Relaxed structures: amorphous Al43Hf41Sc11Ta5 oxide

A learned potential made each cell by melting and quenching, and DFT then relaxed it at 0 K.

A cell of the glass, with its volume free (Al16Hf15O65Sc4Ta2), relaxed in r2SCAN+rVV10:
102
Lattice="10.4671 0 0 0 10.4671 0 0 0 10.4671" pbc="T T T"
Hf 0.211 0.571 0.247
O 2.338 0.341 0.253
O 1.383 7.472 0.333
Hf 7.665 9.352 0.279
Hf 4.229 9.912 0.319
Sc 7.696 2.396 0.422
O 4.958 3.146 0.837
Al 3.138 3.676 0.986
Hf 7.925 6.038 1.106
O 1.325 4.301 1.335
Al 5.04 6.914 1.313
O 8.977 8.016 1.275
O 8.55 0.399 1.428
O 8.42 4.023 1.517
O 6.149 8.405 1.581
O 5.21 0.436 1.73
O 0.664 9.604 1.786
Al 2.008 7.887 1.935
O 0.554 1.687 2.059
O 3.062 2.105 2.177
O 3.171 9.323 2.179
O 6.144 5.807 2.311
O 3.443 6.854 2.253
Al 5.096 2.123 2.384
Ta 2.036 0.489 2.486
O 6.983 2.19 2.508
Al 9.909 8.598 2.637
O 3.417 4.355 2.855
O 0.645 7.387 3.03
O 8.61 6.303 3.078
Al 8.199 0.598 3.201
Al 8.304 3.413 3.177
Hf 1.543 3.557 3.269
Sc 5.281 9.351 3.345
O 9.992 4.055 3.779
Al 10.273 5.935 3.819
O 9.204 9.614 3.843
Hf 3.529 5.985 4.117
O 5.152 7.46 4.114
O 4.808 1.909 4.164
O 1.545 5.384 4.231
Hf 6.725 6.117 4.22
O 6.892 10.314 4.225
O 1.864 0.361 4.263
O 8.636 1.943 4.305
O 7.484 4.249 4.511
O 4.164 9.765 4.878
O 2.23 2.745 4.965
Sc 6.54 1.844 5.256
O 5.073 5.253 5.309
O 9.923 6.322 5.506
O 7.702 7.425 5.485
Hf 3.369 1.092 5.568
O 2.665 7.304 5.652
Hf 8.278 9.341 5.729
Hf 9.21 3.456 5.907
Al 3.621 8.708 6.169
O 5.153 1.111 6.648
Al 1.989 3.418 6.564
O 0.516 4.279 6.562
O 7.571 0.529 6.676
O 7.284 2.954 6.719
O 2.856 4.92 6.685
Hf 1.098 6.238 6.714
O 2.517 9.984 6.718
Al 8.503 6.383 6.796
O 9.953 9.681 6.794
O 10.01 1.989 6.856
Al 4.55 5.207 7.01
O 2.719 2.082 7.361
O 8.732 4.723 7.436
O 4.889 8.916 7.415
O 6.757 6.045 7.453
O 7.278 8.887 7.634
Al 1.078 9.594 7.559
O 9.741 7.112 7.78
Al 7.06 4.208 7.925
Ta 6.033 0.03 7.953
Sc 9.181 0.806 8.043
O 4.211 6.601 8.062
O 5.215 4.102 8.196
O 1.521 7.971 8.217
Hf 6 7.495 8.638
O 0.964 0.49 8.73
O 1.188 5.456 8.851
Al 2.621 1.401 9.005
O 4.295 0.658 9.124
O 7.364 0.81 9.343
Hf 2.756 6.643 9.482
O 7.117 3.839 9.686
Hf 10.069 7.489 9.672
O 5.922 9.35 9.694
O 9.559 9.601 9.739
O 7.862 7.5 9.778
O 9.688 2.261 9.985
O 2.124 2.843 9.966
Al 5.339 4.371 9.997
Hf 0.378 4.04 10.097
O 3.627 5.06 10.392
O 5.962 6.08 10.375
O 4.068 7.884 10.44
O 9.619 5.662 10.455

A cell of the glass, with its volume free (Al16Hf15O65Sc4Ta2), relaxed in r2SCAN+rVV10:
102
Lattice="10.7052 0 0 0 10.7052 0 0 0 10.7052" pbc="T T T"
Al 0.174 3.238 0.005
Al 3.399 3.694 0.218
O 9.788 7.685 0.181
Sc 6.518 8.124 0.449
O 6.054 4.033 0.49
O 4.46 8.895 0.582
Sc 0.567 6.32 0.711
O 8.171 0.935 0.823
O 2.69 2.104 0.866
Sc 6.43 2.059 1.041
O 5.393 6.552 1.015
O 10.369 4.627 1.215
O 0.082 1.923 1.263
O 5.269 0.706 1.676
Al 9.452 8.348 1.728
Hf 3.544 7.433 1.82
O 3.75 4.263 1.89
Al 1.586 1.782 2.215
O 7.733 8.263 2.166
O 10.127 9.859 2.243
Hf 5.63 4.899 2.323
O 1.975 6.049 2.346
Hf 9.321 1.101 2.443
O 1.776 8.463 2.381
O 10.223 6.938 2.581
O 2.365 0.236 2.685
O 6.218 3.077 2.944
O 8.824 3.063 2.923
O 7.614 5.609 2.896
O 1.511 3.384 2.955
Hf 9.54 4.895 2.978
Hf 4.389 0.005 3.209
Al 0.978 9.918 3.22
O 4.239 8.694 3.296
O 4.303 6.223 3.363
Al 1.061 7.246 3.501
Al 7.629 7.256 3.636
Ta 2.633 4.623 3.706
O 0.283 1.012 3.772
O 7.837 0.973 3.797
O 0.601 8.68 4.524
Hf 7.383 3.02 4.581
O 4.196 3.932 4.609
O 1.349 5.894 4.68
Al 4.642 7.619 4.669
O 5.849 10.334 4.7
O 3.788 1.033 4.82
O 6.381 7.419 4.81
O 9.978 4.28 4.851
O 8.914 7.08 4.858
O 1.951 3.205 5.394
Hf 0.181 2.198 5.51
O 6.665 4.71 5.451
Al 9.969 8.347 5.64
Hf 7.556 0.276 5.654
Al 3.539 2.481 5.837
O 4.012 6.376 5.819
O 9.05 9.777 5.83
O 6.322 2.031 6.043
O 8.806 2.096 5.953
Al 4.97 4.89 6.087
O 4.277 8.809 6.109
Al 4.692 10.561 6.099
Hf 0.156 5.305 6.424
Sc 7.498 6.386 6.385
O 0.737 0.714 6.655
O 10.529 7.289 6.935
O 4.359 3.567 7.054
O 3.911 1.045 7.211
O 10.64 3.416 7.215
Al 4.378 7.419 7.251
O 6.272 10.508 7.304
O 1.951 5.065 7.374
O 8.921 5.336 7.432
O 5.664 6.085 7.561
O 7.836 7.987 7.579
Hf 8.809 3.276 8.046
Hf 5.409 2.104 8.075
O 2.89 7.401 8.222
Al 6.681 9.1 8.271
O 6.782 3.756 8.435
Hf 0.236 0.348 8.475
O 9.022 1.08 8.607
O 5.094 8.439 8.684
Hf 9.454 7.464 8.849
O 10.316 9.229 8.799
Ta 2.228 5.728 9.027
O 0.362 6.183 9.299
O 2.302 10.48 9.449
O 0.943 1.961 9.51
Hf 6.065 5.276 9.544
O 3.957 2.508 9.563
O 6.429 1.428 9.701
O 3.992 5.133 9.749
Hf 3.319 8.794 9.688
O 9.395 3.518 9.817
O 7.421 9.514 9.82
Al 7.898 0.509 9.853
Al 2.585 1.455 9.94
O 7.389 6.727 9.902
O 1.725 4.35 10.453
O 2.409 7.257 10.688

A cell of the glass, with its volume free (Al16Hf15O65Sc4Ta2), relaxed in r2SCAN+rVV10:
102
Lattice="10.4531 0 0 0 10.4531 0 0 0 10.4531" pbc="T T T"
O 10.221 6.349 0.309
O 4.648 6.012 0.373
O 2.376 1.253 0.498
O 6.949 2.148 0.623
Al 8.676 2.596 0.732
O 0.796 3.315 0.698
O 9.803 1.198 0.831
O 7.22 6.217 0.936
O 2.302 5.328 1.003
O 4.153 3.596 1.128
O 8.915 4.382 1.114
O 2.067 8.321 1.095
O 9.608 8.952 1.369
O 4.899 1.08 1.569
Hf 7.706 8.182 1.577
Al 3.974 5.296 1.881
O 5.744 8.383 1.867
Hf 2.899 0.103 2.036
Hf 0.393 4.805 1.99
Al 9.678 0.102 2.255
Al 6.725 1.423 2.381
O 7.804 10.307 2.393
Al 4.269 2.681 2.581
Hf 7.42 4.883 2.638
O 8.276 2.588 2.653
O 1.02 10.294 2.748
O 0.679 6.616 2.928
Al 2.05 7.795 2.858
O 5.495 5.717 2.976
O 5.885 3.009 3.115
O 3.37 6.596 3.169
O 7.924 6.898 3.161
O 3.643 9.019 3.247
O 3.178 1.569 3.361
O 3.32 4.026 3.541
O 9.364 4.928 3.536
Ta 5.145 7.815 3.49
O 0.732 3.326 3.59
O 6.316 0.826 4.116
O 9.553 0.796 4.062
Hf 9.608 6.909 4.323
O 9.359 8.923 4.274
Al 2.173 2.654 4.411
Hf 9.329 2.962 4.435
O 1.435 8.418 4.443
O 6.486 8.786 4.482
Al 3.855 5.397 4.614
Al 0.622 10.083 4.647
O 7.434 4.108 4.712
Ta 7.856 10.183 4.782
O 1.5 1.126 5.122
Hf 6.13 2.545 5.218
O 5.025 6.755 5.292
O 4.911 4.266 5.568
O 7.94 1.667 5.71
O 2.512 5.846 5.729
O 8.248 6.416 5.81
Al 1.787 7.473 5.858
O 0.207 6.735 6.205
O 2.413 3.277 6.257
O 9.842 3.689 6.318
Sc 6.652 5.307 6.252
O 4.737 1.91 6.613
O 8.274 9.635 6.575
O 0.67 9.511 6.674
O 2.985 8.326 6.775
Sc 1.075 4.795 6.975
O 5.504 9.683 7.047
O 10.124 1.303 7.144
Sc 1.608 1.515 7.077
Hf 4.877 7.763 7.085
O 6.785 3.457 7.184
Hf 4.225 3.837 7.483
Hf 8.608 2.523 7.636
Hf 9.013 6.857 7.605
O 6.886 7.583 7.708
Al 4.614 0.592 7.753
O 5.234 5.619 7.826
Al 9.766 10.139 7.785
O 2.948 0.24 7.964
Al 1.937 9.271 7.956
O 10.293 5.444 8.386
Hf 7.073 9.592 8.457
O 8.324 0.664 8.621
O 2.729 4.86 8.631
O 9.327 8.532 8.681
O 1.387 2.499 8.855
O 7.91 5.666 8.895
O 1.65 7.797 8.891
O 4.5 7.804 9.052
O 5.625 0.46 9.208
O 4.363 2.72 9.201
O 0.642 10.218 9.245
O 9.031 3.202 9.469
Hf 6.205 6.607 9.668
Al 9.3 4.995 9.844
Sc 3 6.714 9.927
O 7.085 8.458 10.122
Al 0.762 1.382 10.164
Hf 2.566 3.523 10.233
Al 5.374 1.758 10.384
Hf 0.301 8.241 10.36

A cell of the glass, with its volume free (Al16Hf15O65Sc4Ta2), relaxed in r2SCAN+rVV10:
102
Lattice="10.609 0 0 0 10.609 0 0 0 10.609" pbc="T T T"
O 4.172 5.571 0.12
O 10.075 7.517 0.3
O 6.126 7.712 0.291
O 6.176 0.054 0.414
Sc 0.122 1.215 0.355
Hf 8.138 6.828 0.441
Al 2.989 2.097 0.495
O 8.923 10.364 0.697
O 1.581 5.674 0.939
Al 5.287 9.136 0.914
O 1.015 10.058 0.93
O 1.468 2.769 0.979
Ta 3.182 6.662 1.181
Hf 0.178 4.241 1.393
O 8.77 5.082 1.442
Al 7.406 0.046 1.665
O 9.714 2.402 1.713
Hf 7.489 3.463 1.669
O 3.794 1.56 1.859
Hf 10.215 8.955 1.86
O 5.774 4.197 2.006
O 4.055 8.355 2.055
O 8.464 7.902 2.161
O 7.354 1.565 2.595
O 6.446 9.332 2.592
O 3.344 5.882 2.948
O 0.3 5.264 3.128
O 0.87 8.189 3.226
O 9.662 10.514 3.348
Al 9.382 1.805 3.38
O 7.186 6.083 3.352
Al 3.616 1.322 3.526
Al 7.257 7.895 3.54
Sc 5.372 5.183 3.65
O 8.719 3.618 3.738
O 5.184 0.571 3.903
Hf 4.548 9.243 3.914
O 2.748 10.401 3.881
Hf 9.051 5.632 3.974
Al 6.471 1.736 4.314
Hf 1.706 6.245 4.297
O 5.672 7.635 4.44
Al 1.673 9.169 4.478
O 0.138 2.332 4.61
O 5.967 3.429 4.582
O 8.194 1.442 4.835
O 3.417 2.531 4.759
O 8.577 7.937 4.772
O 2.885 7.894 4.882
O 10.533 6.473 5.312
Hf 9.135 10.126 5.405
O 2.063 4.804 5.472
O 7.108 9.922 5.54
O 4.759 5.362 5.729
Hf 1.74 2.925 5.822
O 0.624 9.55 5.819
Hf 9.103 2.976 5.889
O 8.433 5.038 5.853
Al 4.832 3.389 6.064
O 4.579 9.378 6.064
O 5.737 1.66 6.162
Hf 5.092 7.23 6.379
O 9.566 1.024 6.733
Hf 9.271 7.079 6.754
Ta 5.992 10.558 6.86
O 0.146 3.41 7.093
O 7.019 6.893 7.059
O 9.065 9.061 7.165
O 1.755 1.304 7.263
O 3.365 3.193 7.285
Al 0.833 9.2 7.571
O 5.64 3.851 7.731
O 8.334 3.249 7.789
Hf 7.287 4.947 7.786
O 0.403 7.543 7.893
Al 0.151 1.275 7.961
O 4.478 0.603 8.221
O 9.352 5.627 8.212
O 5.615 8.817 8.157
O 4.788 6.515 8.305
O 7.146 0.411 8.36
Al 3.095 1.727 8.378
O 2.41 9.277 8.364
Al 9.873 3.853 8.616
Al 4.089 9.52 8.63
O 2.162 5.308 8.713
Hf 3.994 4.714 8.845
O 0.069 10.281 8.823
Al 6.287 7.376 9.087
Sc 8.65 9.819 9.062
O 10.228 2.21 9.332
O 8.013 8.023 9.35
O 7.011 5.696 9.615
Hf 0.772 6.434 9.568
Sc 5.995 1.575 9.679
O 4.016 2.749 9.783
O 2.269 0.945 9.894
O 10.445 4.662 10.087
Al 2.172 9.645 10.25
O 3.977 9.53 10.365
O 7.244 2.73 10.497
O 2.116 7.805 10.524

A cell of the glass, with its volume free (Al15Hf15O61Sc4Ta), relaxed in r2SCAN+rVV10:
96
Lattice="10.432 0 0 0 10.432 0 0 0 10.432" pbc="T T T"
O 3.398 2.621 0.437
Al 6.837 3.013 0.394
Al 6.01 8.117 0.706
Al 8.209 0.276 0.799
O 0.849 2.53 0.913
O 5.514 4.561 1.035
O 2.347 5.184 1.031
Sc 0.668 9.254 1.117
O 10.192 7.333 1.15
O 5.802 1.852 1.274
O 7.332 9.269 1.347
Al 2.316 1.508 1.391
O 8.189 3.633 1.368
O 7.051 6.723 1.43
O 2.168 7.987 1.611
O 4.274 0.122 1.828
Al 1.204 6.387 1.766
Sc 3.832 4.025 2.045
O 8.939 1.206 2.143
Ta 9.895 3.048 2.179
O 0.184 4.8 2.245
Hf 8.535 7.772 2.228
O 4.93 8.011 2.162
O 1.756 0.107 2.376
Sc 7.04 4.99 2.465
Hf 3.334 9.107 2.845
O 9.879 9.309 2.831
O 3.075 2.247 2.965
Hf 5.148 1.41 3.287
O 5.607 3.509 3.341
O 3.607 5.521 3.354
O 8.63 6.041 3.374
Al 4.798 6.822 3.433
Al 9.823 0.529 3.639
O 0.444 2.001 3.564
O 0.922 6.807 3.596
O 9.049 3.716 3.979
Al 10.221 5.27 3.999
Al 2.002 1.107 4.145
O 6.123 5.971 4.134
O 6.345 0.138 4.179
O 8.174 8.249 4.295
O 3.643 0.14 4.385
O 3.691 7.783 4.397
O 1.312 4.506 4.687
O 0.767 10.211 4.712
Hf 10.362 8.391 4.812
O 8.722 0.907 5.038
Al 5.371 4.059 5.03
Hf 2.446 6.135 4.984
Hf 7.766 6.369 5.432
O 5.132 2.307 5.454
O 9.852 6.235 5.56
Hf 8.635 2.784 5.735
Hf 7.341 9.668 5.695
O 2.397 1.752 5.776
O 7.012 4.344 5.76
O 3.995 4.871 5.895
O 1.594 7.895 5.881
Hf 4.233 0.767 6.365
Sc 1.697 3.425 6.402
O 6.729 7.739 6.36
O 9.268 8.798 6.425
O 10.153 3.582 6.68
O 5.542 9.76 6.77
O 1.936 5.484 7.086
O 7.561 2.727 7.442
O 8.293 5.632 7.474
O 7.895 0.066 7.624
Al 3.811 5.615 7.558
Al 6.993 4.456 7.711
Hf 10.269 5.623 7.699
O 3.685 7.421 7.745
Hf 1.951 8.457 7.683
O 3.031 10.238 7.719
O 5.637 5.696 7.835
Hf 5.761 8.001 8.198
O 0.642 10.043 8.228
O 5.216 1.445 8.446
Al 7.002 1.367 8.369
O 1.887 2.502 8.361
O 0.267 7.509 8.407
Hf 9.196 9.101 8.465
Al 1.843 0.789 8.638
O 7.594 8.08 9.006
O 3.677 4.742 9.095
O 0.28 4.716 9.346
O 6.608 4.017 9.391
Al 5.31 5.231 9.784
Hf 1.987 3.903 9.915
O 5.375 9.416 9.872
O 7.566 1.469 10.047
O 5.295 6.966 9.97
O 2.448 0.385 10.286
Hf 4.608 0.768 10.308
O 9.551 9.925 10.373

A cell of the glass, with its volume free (Al16Hf15O65Sc4Ta2), relaxed in r2SCAN+rVV10:
102
Lattice="10.6668 0 0 0 10.6668 0 0 0 10.6668" pbc="T T T"
O 6.322 8.132 0.092
Hf 5.957 1.743 0.154
O 0.446 7.003 0.357
Hf 4.466 4.66 0.62
O 7.923 1.253 0.685
O 3.438 8.603 0.746
O 8.049 4.158 0.797
O 2.452 0.436 0.879
Sc 1.278 5.222 0.974
Al 1.648 8.18 1.115
Hf 0.527 0.526 1.418
O 5.887 5.825 1.64
O 8.427 8.933 1.68
O 5.787 3.136 1.785
Hf 4.019 10.343 1.936
O 3.082 4.12 1.991
Hf 6.836 7.681 1.979
O 0.589 9.222 2.121
O 5.827 0.629 2.194
O 2.207 6.867 2.236
Hf 7.861 0.261 2.429
O 0.901 2.123 2.448
Ta 7.161 4.482 2.39
O 5.352 8.684 2.823
O 9.741 0.341 2.89
O 0.606 4.87 2.918
O 8.036 6.256 2.932
O 3.59 1.472 3.003
Hf 2.269 3.034 3.427
O 8.731 4.013 3.485
O 10.473 7.129 3.539
O 3.058 9.499 3.528
Al 9.692 5.52 3.647
Hf 5.366 2.093 3.823
Hf 9.912 9.024 3.839
O 7.503 1.758 3.86
O 5.866 4.128 4.023
Ta 1.72 6.309 3.989
O 7.879 9.589 4.049
O 3.821 6.581 4.336
Al 4.302 8.311 4.338
Al 8.679 2.752 4.688
O 2.33 4.65 4.78
O 0.578 10.087 4.893
Al 2.351 10.162 5.028
O 3.865 2.857 5.058
O 5.528 0.548 5.174
O 10.292 2.372 5.215
Al 6.612 9.812 5.207
O 10.329 5.284 5.346
O 5.883 8.235 5.298
Hf 4.42 4.849 5.39
O 1.496 7.397 5.501
O 2.019 1.133 5.775
O 3.556 9.181 5.832
Al 0.214 0.876 5.919
O 9.4 8.293 5.884
O 8.391 3.576 6.249
O 6.234 5.565 6.205
Al 10.144 3.934 6.577
Sc 10.583 6.839 6.691
Al 5.986 7.218 6.713
O 5.897 2.98 6.776
O 7.118 10.223 6.826
Al 7.026 4.276 7.108
O 4.283 6.952 7.099
O 9.853 0.27 7.17
Hf 2.733 2.428 7.192
O 3.502 4.292 7.229
Hf 5.895 1.13 7.312
Al 3.19 8.406 7.352
O 0.77 3.036 7.466
Hf 8.769 9.341 7.586
O 4.031 0.987 7.883
O 9.935 5.219 7.872
O 1.915 9.712 7.85
O 7.084 7.706 7.981
O 1.942 7.172 8.123
Sc 3.356 5.777 8.507
O 10.09 7.992 8.466
O 7.227 4.98 8.714
Al 1.036 8.517 8.791
O 4.086 8.961 8.833
O 6.923 1.319 9.031
O 9.178 2.726 8.996
O 2.065 1.833 9.096
Al 0.384 2.551 9.287
Al 6.853 6.684 9.433
Hf 2.89 0.003 9.532
O 8.749 9.932 9.548
Al 8.706 1.09 9.721
Hf 9.088 4.676 9.673
O 5.013 6.343 9.741
O 4.917 3.25 10.027
Al 4.653 8.106 10.235
O 10.464 1.168 10.349
O 0.278 4.042 10.334
O 2.812 5.287 10.35
O 1.193 9.322 10.307
O 8.392 6.611 10.36
O 4.705 0.234 10.586
Sc 9.501 8.253 10.629
